Relaxed structures from a DFT study of interstitial H near the interface of HfO2/SiO2 on Si0.75Ge0.25(001) strained to Si

They can include metastable forms and reference structures, such as a clean host or a free molecule. Learned potentials proposed many of the starting structures, and made any amorphous part.

A periodic cell (Ge22H5Hf33O130Si100, charge +1), relaxed in HSE06:
290
Lattice="10.8885 0 0 0 10.8885 0 1.0626 -0.3853 38.1647" pbc="T T T"
O 2.859 2.748 0.073
O 8.319 8.122 0.135
Si 9.476 9.26 0.226
Si 4.05 3.854 0.26
Si 4.07 9.388 0.306
Si 1.618 1.733 0.366
Si 7.203 6.982 0.425
Si 1.999 7.073 0.359
Si 7.489 1.796 0.515
Si 9.128 3.559 0.514
Si 0.238 8.144 1.541
Ge 2.838 0.05 1.581
Si 8.509 0.043 1.648
Si 5.676 2.772 1.642
Si 3.069 5.497 1.668
Ge 5.588 8.18 1.652
Ge 0.068 2.75 1.774
Ge 8.3 5.386 1.755
Si 4.297 1.376 2.969
Ge 1.549 4.207 3.018
Si 9.805 6.784 2.986
Si 1.519 9.524 3.003
Ge 7.019 9.613 2.99
Si 4.337 6.803 3.132
Si 9.764 1.287 3.183
Si 6.913 4.093 3.159
Si 5.615 0.041 4.394
Ge 2.928 2.736 4.377
Si 8.347 2.711 4.436
Si 2.912 8.197 4.387
Ge 8.4 8.158 4.365
Si 0.254 -0.042 4.489
Si 0.198 5.506 4.454
Si 5.649 5.472 4.535
Si 1.584 1.368 5.82
Si 6.978 1.369 5.764
Si 4.255 4.106 5.799
Si 9.731 4.093 5.791
Si 7.039 6.831 5.84
Si 1.565 6.853 5.767
Si 4.285 9.548 5.782
Si 9.739 9.519 5.787
Ge 8.355 0.005 7.146
Si 2.965 0.043 7.174
Si 0.207 2.734 7.169
Ge 5.611 2.718 7.152
Ge 2.904 5.483 7.172
Si 8.409 5.472 7.179
Ge 11.068 8.148 7.179
Si 5.656 8.196 7.176
Si 9.736 1.372 8.533
Ge 6.997 4.122 8.547
Ge 1.569 9.569 8.549
Si 4.291 1.371 8.593
Si 1.54 4.106 8.555
Si 4.316 6.822 8.551
Si 9.722 6.798 8.605
Si 7.007 9.537 8.568
Si 5.689 0.03 9.935
Si 11.034 0.003 9.912
Si 2.946 2.796 9.902
Si 5.629 5.471 9.946
Si 8.359 8.186 9.943
Ge 8.356 2.7 9.953
Si 11.095 5.449 9.952
Ge 2.962 8.177 9.96
Si 1.551 1.398 11.127
Si 9.701 4.117 11.283
Si 1.559 6.808 11.328
Si 6.981 6.833 11.282
Si 4.374 9.564 11.289
Si 6.998 1.343 11.398
Si 4.306 4.115 11.355
Si 9.693 9.545 11.351
Ge 2.957 0.111 12.503
Ge 11.053 2.658 12.54
Si 2.979 5.538 12.699
Ge 8.331 5.481 12.685
Ge 5.683 8.192 12.746
Si 11.092 8.182 12.676
Si 8.335 -0.025 12.794
Si 5.656 2.733 12.757
Ge 1.562 4.075 13.873
Si 1.644 9.595 13.866
Si 4.285 1.332 14.071
Si 9.765 1.318 14.06
Si 6.981 4.106 14.146
Si 9.738 6.853 14.071
Si 4.238 6.912 14.182
Ge 7.033 9.523 14.344
Si 2.636 2.502 15.219
Si 10.909 5.21 15.216
Si 0.546 0.178 15.286
Si 8.704 2.971 15.304
Si 3.259 8.77 15.338
Si 5.845 5.758 15.439
Si 5.051 10.416 15.388
Si 8.249 7.834 15.623
O 1.565 1.377 15.724
O 9.806 4.103 15.778
O 7.063 6.75 15.88
H 0.78 5.814 16.331
O 8.162 2.207 16.645
O 3.058 3.303 16.567
O 11.193 10.248 16.693
H 5.288 -0.045 16.797
O 2.478 8.652 16.811
O 5.132 5.393 16.86
O 8.896 8.073 17.121
Si 1.279 9.365 17.659
Si 7.862 2.717 18.145
Si 2.589 3.386 18.106
O 6.468 3.535 18.072
O 1.069 3.984 18.228
O 10.042 5.918 18.164
Si 5.313 4.644 18.265
Si 9.794 7.505 18.351
O 11.223 8.258 18.367
O 9.222 3.478 18.635
O 2.67 1.911 18.735
O 3.823 4.219 18.778
Si 10.502 4.491 18.791
O 1.962 10.266 18.82
O 7.484 1.492 19.107
O 5.939 5.569 19.444
Si 2.055 0.758 19.656
O 9.027 7.746 19.792
O 11.44 1.262 20.033
O 6.665 10.076 20.128
Si 7.531 0.549 20.398
O 10.714 4.716 20.369
O 9.118 0.248 20.624
O 2.914 0.583 21.011
Si 6.368 5.184 20.954
Si 10.389 1.026 21.205
O 7.81 4.541 21.258
Si 9.194 7.983 21.384
Hf 5.993 8.789 21.434
O 5.265 4.159 21.591
O 6.353 6.652 21.665
O 7.056 1.217 21.784
O 3.237 5.767 21.83
O 10.338 8.952 21.795
Hf 9.706 4.461 21.969
O 10.029 2.407 22.056
O 4.152 8.235 22.067
O 9.319 6.571 22.236
O 7.837 8.541 22.193
O 2.832 3.157 22.326
Si 3.874 4.373 22.345
O 1.552 7.717 22.31
O 11.062 0.287 22.486
Si 3.009 7.194 22.533
O 5.425 10.246 22.728
Hf 3.115 1.044 22.91
O 11.266 4.806 23.309
Hf 0.697 9.245 23.286
O 2.597 9.97 23.446
Hf 7.566 6.623 23.47
Hf 6.568 0.847 23.665
O 4.872 1.925 23.725
O 1.581 1.829 23.89
O 3.833 4.597 24.004
O 6.459 4.998 23.99
Hf 10.43 1.551 24.09
O 8.843 4.86 24.11
O 8.397 1.98 24.163
O 3.334 7.207 24.208
O 5.873 7.594 24.214
Hf 1.836 3.838 24.327
Hf 4.444 9.187 24.271
O 11.449 7.835 24.819
Hf 10.411 6.034 24.877
O 8.711 7.432 24.939
O 10.634 10.623 24.891
O 6.211 10.152 25.049
Hf 5.035 5.913 25.141
O 3.703 0.333 25.248
Hf 7.494 3.603 25.171
O 10.991 3.068 25.416
O 1.36 5.488 25.614
O 6.559 1.674 25.682
Hf 4.523 2.186 25.854
O 2.701 3.02 26.06
O 5.577 4.007 26.105
Hf 2.138 7.326 26.153
O 3.696 8.771 26.181
O 6.685 6.269 26.499
O 3.738 6.02 26.659
O 8.61 9.76 26.679
O 9.776 5.996 26.764
Hf 6.831 -0.245 26.896
Hf 8.295 7.571 26.931
Hf 10.527 10.433 26.938
O 1.453 0.777 27.031
O 1.269 9.122 27.034
O 7.977 3.747 27.074
Hf 3.019 10.471 27.064
O 9.928 1.458 27.208
Hf 0.923 2.714 27.296
O 4.678 0.914 27.52
O 6.498 8.829 27.72
Hf 6.504 4.912 28.05
O 1.925 6.892 28.219
O 9.967 7.919 28.193
O 7.25 1.133 28.344
O 10.378 3.908 28.371
Hf 8.862 2.494 28.534
O 2.22 3.783 28.498
O 4.89 3.685 28.644
Hf 3.372 5.465 28.599
O 8.017 6.159 28.71
Hf 9.951 5.857 28.901
O 5.193 6.397 28.997
O 2.761 9.698 29.035
O 10.61 10.32 29.033
Hf 0.822 8.504 29.132
Hf 5.585 1.878 29.351
O 0.915 1.849 29.54
Hf 5.754 8.33 29.533
O 7.284 3.454 29.572
O 5.385 10.467 29.814
O 3.725 1.494 30.075
Hf 2.345 2.938 30.348
O 11.064 6.93 30.288
O 9.259 1.87 30.431
O 2.891 5.144 30.529
O 7.354 8.202 30.537
Hf 10.869 0.471 30.744
Hf 3.591 10.354 30.676
O 9.536 4.652 30.945
O 4.399 8.463 31.064
O 0.895 9.352 31.052
O 5.84 2.499 31.411
Hf 7.921 3.234 31.55
O 1.94 0.842 31.78
O 1.076 3.708 31.803
Si 10.588 4.492 32.145
Si 7.689 8.4 32.099
O 3.504 3.409 32.234
O 7.052 4.913 32.248
Hf 11.13 7.871 32.299
O 9.851 0.076 32.437
O 9.144 7.827 32.363
Hf 2.531 5.233 32.474
O 2.397 7.238 32.466
O 7.439 9.94 32.487
Si 4.826 2.615 32.681
O 7.803 1.704 32.79
O 11.282 5.802 32.795
O 6.474 7.582 32.917
O 3.243 9.852 32.87
Si 8.386 0.24 33.088
O 4.243 1.152 33.086
O 4.703 5.945 33.102
Hf 4.095 7.978 33.103
Si 2.751 0.48 33.159
O 9.796 3.57 33.252
Si 6.361 5.926 33.255
O 5.405 3.335 34.031
O 11.148 8.735 34.087
O 1.942 0.773 34.488
O 8.224 0.06 34.71
O 2.517 5.168 34.666
O 7.165 5.841 34.669
Si 9.962 3.418 34.912
O 3.441 7.62 34.982
H 2.872 4.372 35.106
O 11.5 2.874 35.257
O 8.769 2.484 35.423
O 9.609 4.897 35.439
O 9.247 7.448 35.403
O 3.41 2.679 35.487
Si 10.728 8.141 35.516
Si 1.928 1.927 35.624
Si 5.1 2.801 35.556
Si 8.465 6.049 35.637
Si 7.775 1.227 35.729
O 6.155 1.558 35.668
Si 2.462 6.543 35.666
O 11.816 6.965 35.797
O 5.426 3.787 36.804
O 10.826 9.173 36.786
O 1.901 1.216 37.062
O 2.82 5.898 37.096
O 7.851 5.982 37.13
O 8.084 0.776 37.232
H 10.663 3.606 37.35
H 5.77 9.571 37.254
O 4.007 7.911 37.997

A periodic cell (Ge22H5Hf33O130Si100, net moment 1 μB), relaxed in HSE06:
290
Lattice="10.8885 0 0 0 10.8885 0 1.0626 -0.3853 38.1647" pbc="T T T"
O 2.858 2.729 0.103
O 8.324 8.126 0.148
Si 4.046 3.84 0.235
Si 9.483 9.263 0.209
Si 1.611 1.712 0.342
Si 2.049 7.111 0.291
Si 4.112 9.435 0.326
Si 7.203 6.988 0.41
Si 7.454 1.748 0.517
Si 9.071 3.493 0.506
Si 0.262 8.139 1.496
Si 8.512 0.023 1.647
Ge 2.84 0.061 1.593
Si 5.661 2.76 1.63
Si 3.072 5.508 1.625
Ge 0.049 2.732 1.746
Ge 8.316 5.379 1.709
Ge 5.597 8.176 1.658
Si 9.825 6.777 2.947
Si 4.295 1.379 2.975
Ge 1.545 4.206 2.971
Si 1.525 9.508 2.986
Ge 7.027 9.6 2.994
Si 6.929 4.076 3.123
Si 4.337 6.787 3.116
Si 9.764 1.275 3.174
Ge 8.415 8.138 4.347
Si 5.619 0.035 4.387
Ge 2.918 2.743 4.359
Si 8.353 2.703 4.418
Si 0.203 5.495 4.427
Si 2.917 8.184 4.373
Si 5.66 5.458 4.509
Si 0.26 10.83 4.473
Si 1.568 6.84 5.75
Si 1.585 1.361 5.802
Si 6.983 1.364 5.752
Si 4.259 4.101 5.781
Si 9.736 4.086 5.772
Si 7.046 6.816 5.821
Si 4.288 9.538 5.769
Si 9.746 9.505 5.774
Ge 8.36 -0.006 7.13
Ge 5.611 2.71 7.138
Si 2.968 0.036 7.158
Si 0.209 2.725 7.154
Ge 2.909 5.476 7.158
Si 8.414 5.461 7.165
Ge 11.073 8.135 7.167
Si 5.662 8.185 7.159
Si 9.739 1.362 8.519
Si 1.544 4.096 8.54
Ge 6.999 4.112 8.533
Si 4.321 6.814 8.538
Ge 1.572 9.56 8.534
Si 4.293 1.362 8.58
Si 9.725 6.787 8.593
Si 7.011 9.527 8.554
Si 5.693 0.019 9.923
Si 11.038 -0.006 9.9
Ge 8.358 2.69 9.94
Si 2.949 2.786 9.89
Si 11.099 5.437 9.94
Si 5.633 5.462 9.934
Ge 2.967 8.17 9.948
Si 8.363 8.175 9.931
Si 1.553 1.388 11.118
Si 4.31 4.106 11.344
Si 9.704 4.106 11.273
Si 1.563 6.798 11.316
Si 6.985 6.823 11.272
Si 9.697 9.536 11.339
Si 4.378 9.556 11.279
Si 7 1.333 11.387
Ge 2.96 0.102 12.494
Ge 11.056 2.648 12.532
Si 5.659 2.723 12.747
Si 2.982 5.53 12.689
Ge 8.333 5.469 12.676
Ge 5.686 8.182 12.737
Si 11.096 8.172 12.665
Si 8.338 -0.035 12.784
Ge 1.565 4.066 13.866
Si 1.646 9.586 13.857
Si 4.287 1.324 14.063
Si 9.766 1.307 14.052
Si 6.983 4.096 14.139
Si 9.741 6.843 14.061
Si 4.24 6.903 14.176
Ge 7.037 9.512 14.336
Si 2.639 2.494 15.215
Si 10.911 5.201 15.209
Si 0.548 0.167 15.278
Si 8.704 2.959 15.3
Si 3.26 8.763 15.333
Si 5.846 5.749 15.435
Si 5.055 10.408 15.378
Si 8.255 7.823 15.616
O 1.566 1.367 15.711
O 9.808 4.093 15.764
O 7.068 6.74 15.869
H 0.78 5.804 16.323
O 8.166 2.195 16.64
O 3.055 3.29 16.566
O 11.197 10.24 16.686
H 5.293 -0.055 16.787
O 2.481 8.65 16.805
O 5.133 5.389 16.856
O 8.903 8.062 17.111
Si 1.283 9.361 17.659
Si 7.864 2.709 18.142
Si 2.589 3.376 18.108
O 6.473 3.531 18.052
O 1.071 3.978 18.226
O 10.047 5.91 18.159
Si 5.318 4.638 18.264
Si 9.797 7.497 18.35
O 11.227 8.25 18.357
O 9.226 3.471 18.622
O 2.669 1.902 18.737
O 3.828 4.21 18.77
Si 10.504 4.485 18.797
O 1.965 10.263 18.816
O 7.478 1.488 19.102
O 5.946 5.56 19.439
Si 2.058 0.75 19.669
O 9.026 7.746 19.782
O 11.442 1.251 20.038
O 6.662 10.071 20.123
Si 7.529 0.542 20.397
O 10.713 4.71 20.37
O 9.119 0.247 20.609
O 2.919 0.573 21.017
Si 6.377 5.182 20.955
Si 10.385 1.021 21.21
O 7.816 4.528 21.241
Si 9.196 7.981 21.379
Hf 5.994 8.791 21.445
O 5.27 4.16 21.588
O 6.37 6.654 21.655
O 7.059 1.211 21.78
O 3.242 5.76 21.826
O 10.354 8.94 21.775
Hf 9.707 4.455 21.981
O 4.152 8.227 22.038
O 10.03 2.405 22.051
O 9.312 6.567 22.222
O 7.847 8.55 22.19
O 2.846 3.148 22.325
Si 3.88 4.369 22.349
O 1.556 7.706 22.307
O 11.044 0.274 22.49
Si 3.014 7.189 22.528
O 5.414 10.253 22.727
Hf 3.129 1.035 22.926
O 11.272 4.801 23.304
Hf 0.698 9.234 23.287
O 2.594 9.958 23.437
Hf 7.572 6.629 23.478
Hf 6.574 0.847 23.671
O 4.885 1.933 23.723
O 1.581 1.819 23.876
O 3.836 4.599 24.004
O 6.465 5.006 23.981
Hf 10.433 1.542 24.105
O 8.849 4.862 24.1
O 8.402 1.981 24.154
O 3.346 7.209 24.2
O 5.877 7.604 24.202
Hf 1.839 3.829 24.331
Hf 4.443 9.191 24.278
O 11.458 7.826 24.817
Hf 10.421 6.03 24.883
O 8.723 7.435 24.935
O 10.639 10.611 24.889
O 6.218 10.154 25.042
Hf 5.037 5.915 25.146
O 3.708 0.33 25.22
Hf 7.495 3.604 25.17
O 11.001 3.062 25.414
O 1.371 5.482 25.61
O 6.569 1.675 25.676
Hf 4.532 2.186 25.857
O 2.709 3.005 26.047
O 5.58 4.005 26.087
Hf 2.153 7.313 26.166
O 3.705 8.772 26.178
O 6.696 6.265 26.485
O 3.751 6.022 26.665
O 8.609 9.763 26.672
O 9.785 5.993 26.76
Hf 6.827 -0.245 26.901
Hf 8.3 7.576 26.934
Hf 10.527 10.425 26.944
O 1.455 0.771 27.013
O 1.278 9.117 27.026
O 7.982 3.749 27.065
Hf 3.018 10.468 27.062
O 9.927 1.453 27.197
Hf 0.935 2.708 27.316
O 4.688 0.898 27.498
O 6.504 8.822 27.708
Hf 6.509 4.915 28.052
O 1.939 6.896 28.222
O 9.973 7.927 28.175
O 7.257 1.138 28.33
O 10.381 3.911 28.36
Hf 8.87 2.492 28.534
O 2.238 3.778 28.477
O 4.907 3.682 28.625
Hf 3.377 5.461 28.65
O 8.024 6.168 28.702
Hf 9.956 5.854 28.901
O 5.216 6.396 29
O 2.768 9.716 29.025
O 10.619 10.322 29.022
Hf 0.829 8.505 29.131
Hf 5.593 1.879 29.355
O 0.912 1.866 29.515
Hf 5.773 8.332 29.536
O 7.296 3.46 29.564
O 5.405 10.488 29.797
O 3.726 1.51 30.047
O 11.062 6.929 30.267
O 9.259 1.857 30.421
Hf 2.347 2.966 30.364
O 2.885 5.098 30.532
O 7.382 8.213 30.523
Hf 10.887 0.477 30.737
Hf 3.609 10.371 30.668
O 9.546 4.625 30.939
O 4.417 8.483 31.034
O 0.898 9.352 31.037
O 5.854 2.481 31.4
Hf 7.927 3.23 31.553
O 1.942 0.846 31.749
O 1.066 3.674 31.841
Si 7.721 8.404 32.088
O 3.516 3.385 32.215
Si 10.585 4.479 32.156
O 7.07 4.91 32.236
O 9.179 7.844 32.348
Hf 11.168 7.855 32.297
O 9.882 0.09 32.436
O 2.409 7.205 32.4
O 7.47 9.948 32.468
Hf 2.522 5.182 32.617
Si 4.83 2.59 32.669
O 7.823 1.701 32.793
O 11.248 5.805 32.782
O 3.213 9.836 32.83
O 6.518 7.582 32.904
O 4.246 1.112 33.031
Si 8.414 0.24 33.084
Si 2.739 0.466 33.138
O 4.744 5.95 33.102
Hf 4.074 7.952 33.085
Si 6.392 5.933 33.247
O 9.786 3.582 33.279
O 5.422 3.292 34.014
O 11.197 8.694 34.094
O 1.914 0.77 34.452
O 2.466 5.228 34.578
O 7.217 5.826 34.649
O 8.256 0.044 34.703
Si 9.976 3.397 34.937
O 3.438 7.66 34.943
O 11.484 2.822 35.295
O 8.772 2.468 35.44
O 9.293 7.421 35.407
O 3.474 2.508 35.496
Si 5.1 2.759 35.537
O 9.632 4.862 35.513
Si 10.775 8.118 35.53
Si 1.951 1.908 35.617
Si 8.496 6.033 35.638
Si 2.487 6.493 35.579
Si 7.788 1.204 35.724
O 6.178 1.528 35.659
O 11.867 6.989 35.902
O 5.439 3.744 36.793
O 10.809 9.192 36.779
O 1.906 1.156 37.049
O 2.967 5.955 37.032
O 7.839 6.005 37.12
O 8.084 0.731 37.229
H 1.987 4.145 37.313
H 5.839 9.635 37.298
H 1.37 3.777 37.523
O 4.044 7.982 38.007

A periodic cell (Ge22H5Hf33O130Si100, charge -1), relaxed in HSE06:
290
Lattice="10.8885 0 0 0 10.8885 0 1.0626 -0.3853 38.1647" pbc="T T T"
O 8.458 8.082 0.214
Si 9.597 9.241 0.226
O 2.947 2.702 0.268
Si 4.142 3.806 0.256
Si 7.347 6.929 0.446
Si 2.13 7.12 0.38
Si 4.271 9.369 0.407
Si 7.739 1.799 0.465
Si 9.375 3.539 0.468
Si 1.876 1.508 0.557
Si 5.847 2.728 1.573
Si 0.381 8.166 1.576
Si 8.642 0.019 1.666
Ge 8.499 5.334 1.737
Si 3.189 5.484 1.651
Ge 5.757 8.108 1.718
Ge 0.235 2.644 1.773
Ge 3.104 10.847 1.808
Si 4.539 1.375 3.047
Ge 1.69 4.156 2.999
Si 9.959 6.763 2.995
Ge 7.165 9.583 3.023
Si 7.076 4.04 3.123
Si 1.658 9.471 3.099
Si 9.894 1.247 3.214
Si 4.456 6.744 3.157
Ge 3.083 2.718 4.389
Si 3.043 8.126 4.446
Ge 8.546 8.121 4.385
Si 5.791 0.003 4.462
Si 8.475 2.669 4.454
Si 5.797 5.41 4.524
Si 0.338 5.451 4.454
Si 0.384 10.82 4.537
Si 1.726 1.348 5.838
Si 7.134 1.332 5.819
Si 4.399 4.072 5.822
Si 9.857 4.058 5.802
Si 1.69 6.783 5.804
Si 7.165 6.788 5.842
Si 4.413 9.509 5.812
Si 9.871 9.479 5.822
Si 3.083 0.004 7.197
Ge 8.493 -0.042 7.192
Si 0.329 2.698 7.187
Ge 5.731 2.672 7.18
Ge 3.035 5.43 7.206
Si 8.524 5.431 7.192
Ge 0.301 8.093 7.204
Si 5.777 8.147 7.195
Si 4.398 1.333 8.618
Si 9.861 1.337 8.566
Si 1.652 4.063 8.581
Ge 7.106 4.087 8.568
Si 4.428 6.786 8.581
Si 9.825 6.757 8.626
Ge 1.677 9.53 8.568
Si 7.116 9.494 8.592
Si 11.143 -0.043 9.944
Si 3.044 2.748 9.932
Si 5.788 -0.015 9.954
Ge 8.455 2.659 9.973
Si 0.303 5.403 9.971
Si 5.73 5.426 9.973
Ge 3.06 8.138 9.983
Si 8.458 8.139 9.968
Si 1.646 1.355 11.164
Si 9.789 4.077 11.304
Si 1.646 6.766 11.344
Si 7.073 6.793 11.309
Si 4.463 9.532 11.309
Si 7.085 1.303 11.417
Si 4.396 4.074 11.382
Si 9.784 9.502 11.375
Ge 3.048 0.069 12.54
Ge 11.127 2.612 12.562
Ge 8.413 5.434 12.711
Si 3.053 5.495 12.719
Si 11.172 8.128 12.7
Si 8.409 -0.071 12.811
Si 5.735 2.686 12.784
Ge 5.756 8.151 12.76
Ge 1.624 4.039 13.893
Si 1.714 9.552 13.882
Si 4.359 1.3 14.117
Si 9.821 1.281 14.079
Si 9.806 6.809 14.102
Si 7.045 4.072 14.17
Si 4.296 6.888 14.194
Ge 7.091 9.483 14.357
Si 2.68 2.461 15.246
Si 0.594 0.125 15.29
Si 8.751 2.926 15.335
Si 10.97 5.163 15.252
Si 3.309 8.738 15.377
Si 5.117 10.374 15.424
Si 5.883 5.724 15.452
Si 8.293 7.794 15.632
O 1.622 1.314 15.721
O 9.869 4.046 15.794
O 7.112 6.704 15.893
H 0.844 5.758 16.367
O 3.032 3.27 16.6
O 8.18 2.162 16.659
O 11.221 10.191 16.684
H 5.375 -0.102 16.832
O 5.113 5.38 16.844
O 2.514 8.622 16.84
O 8.927 8.068 17.116
Si 1.296 9.326 17.683
O 6.443 3.52 18
Si 2.552 3.358 18.141
O 10.025 5.893 18.146
Si 7.827 2.692 18.151
O 1.035 3.964 18.259
Si 5.287 4.62 18.254
Si 9.795 7.48 18.367
O 11.238 8.211 18.37
O 9.181 3.463 18.635
O 2.622 1.887 18.768
O 3.799 4.199 18.773
Si 10.462 4.475 18.822
O 1.949 10.249 18.832
O 7.396 1.488 19.108
O 5.909 5.539 19.423
Si 2.001 0.735 19.699
O 8.995 7.734 19.771
O 11.371 1.219 20.029
O 6.564 10.069 20.114
Si 7.444 0.529 20.402
O 10.638 4.721 20.389
O 9.039 0.241 20.585
O 2.847 0.56 21.046
Si 6.277 5.179 20.963
Si 10.301 1.014 21.203
O 7.71 4.516 21.248
Si 9.106 7.98 21.376
Hf 5.876 8.806 21.458
O 5.15 4.171 21.575
O 6.262 6.659 21.635
O 6.979 1.192 21.785
O 3.121 5.758 21.816
O 10.25 8.952 21.774
O 9.931 2.403 22.025
Hf 9.599 4.449 21.992
O 4.026 8.224 21.964
O 9.21 6.566 22.212
O 7.747 8.549 22.158
O 2.737 3.14 22.313
Si 3.76 4.369 22.347
O 1.439 7.709 22.296
O 10.951 0.279 22.487
Si 2.902 7.197 22.505
O 5.292 10.271 22.724
Hf 3.032 1.044 22.963
O 11.156 4.802 23.297
Hf 11.48 9.241 23.292
O 2.488 9.953 23.438
Hf 7.453 6.642 23.465
Hf 6.465 0.86 23.684
O 4.79 1.964 23.719
O 1.465 1.824 23.876
O 3.708 4.601 23.998
O 6.337 5.025 23.964
Hf 10.316 1.543 24.11
O 8.284 2.002 24.139
O 8.728 4.877 24.075
O 3.242 7.222 24.176
O 5.756 7.634 24.153
Hf 1.712 3.833 24.345
Hf 4.329 9.211 24.288
O 11.35 7.838 24.807
Hf 10.301 6.06 24.857
O 8.599 7.47 24.896
O 10.491 10.605 24.873
O 6.09 10.177 25.043
Hf 4.9 5.938 25.134
O 3.597 0.362 25.191
Hf 7.37 3.628 25.156
O 10.873 3.057 25.404
O 1.245 5.496 25.598
O 6.454 1.696 25.68
Hf 4.412 2.216 25.865
O 2.587 3.012 26.049
O 5.455 4.029 26.068
Hf 2.047 7.311 26.175
O 3.581 8.794 26.164
O 6.542 6.302 26.434
O 3.637 6.034 26.674
O 9.632 6.012 26.704
O 8.444 9.798 26.652
Hf 6.674 -0.214 26.923
O 1.297 0.768 26.939
Hf 8.144 7.618 26.902
Hf 10.373 10.422 26.939
O 7.842 3.799 27.044
O 1.158 9.129 27
Hf 2.865 10.487 27.048
O 9.765 1.45 27.206
Hf 0.807 2.713 27.337
O 4.544 0.922 27.495
O 6.335 8.848 27.701
Hf 6.342 4.954 28.019
O 9.848 7.986 28.083
O 1.833 6.927 28.22
O 10.252 3.93 28.286
O 7.097 1.158 28.351
Hf 8.718 2.538 28.52
O 2.095 3.837 28.462
O 4.735 3.702 28.591
O 7.867 6.239 28.609
Hf 3.234 5.492 28.746
Hf 9.804 5.891 28.825
O 5.094 6.41 29.006
O 2.648 9.753 28.989
O 10.493 10.335 29.009
Hf 11.603 8.533 29.094
O 0.846 1.853 29.407
Hf 5.412 1.917 29.351
O 7.091 3.468 29.525
Hf 5.617 8.367 29.547
O 5.243 10.482 29.827
O 3.565 1.522 30.072
O 10.92 6.968 30.194
O 9.161 1.94 30.385
Hf 2.202 3.028 30.355
O 7.27 8.287 30.463
O 9.226 4.792 30.629
O 2.758 5.054 30.603
Hf 10.787 0.542 30.681
Hf 3.443 10.365 30.694
O 4.207 8.437 31.023
O 0.869 9.364 30.989
O 5.618 2.619 31.404
Hf 7.687 3.276 31.539
O 11.555 3.696 31.494
O 1.747 0.864 31.836
Si 10.259 4.585 31.827
Si 7.631 8.477 32.025
O 9.764 0.101 32.311
O 6.967 4.965 32.293
Hf 11.075 7.894 32.256
O 9.107 7.971 32.267
O 3.203 3.332 32.369
O 7.338 10.005 32.428
O 10.884 5.83 32.625
O 2.142 7.006 32.563
O 7.655 1.698 32.736
Si 4.604 2.591 32.688
O 3.021 9.786 32.815
O 4.135 1.042 32.887
O 9.343 3.735 32.911
O 6.507 7.642 32.863
Si 8.323 0.266 32.997
Hf 1.982 4.92 32.953
Hf 3.817 7.82 33.078
Si 2.625 0.43 33.16
O 4.726 6.031 33.19
Si 6.333 6.046 33.275
O 5.257 3.203 34.048
O 11.582 3.768 34.14
O 11.115 8.711 34.08
Si 10.042 3.657 34.452
O 8.409 0.039 34.616
O 2.09 0.751 34.623
O 2.685 5.276 34.715
O 7.059 5.98 34.733
O 3.342 7.777 35.031
O 9.593 2.291 35.172
O 9.373 4.851 35.3
O 9.238 7.466 35.457
Si 10.748 8.106 35.513
Si 8.401 1.294 35.612
O 6.979 2.039 35.611
Si 5.505 2.634 35.558
Si 8.401 6.092 35.623
Si 2.484 6.548 35.659
O 4.372 1.493 35.759
O 11.793 6.911 35.818
Si 2.75 1.472 35.928
H 2.222 2.829 36.05
O 5.44 3.692 36.81
O 10.884 9.148 36.794
O 8.618 0.79 37.126
O 2.85 6.014 37.151
O 7.906 5.982 37.174
O 2.414 0.596 37.259
H 10.901 3.546 37.281
H 5.976 9.63 37.4
O 4.187 7.94 38.08
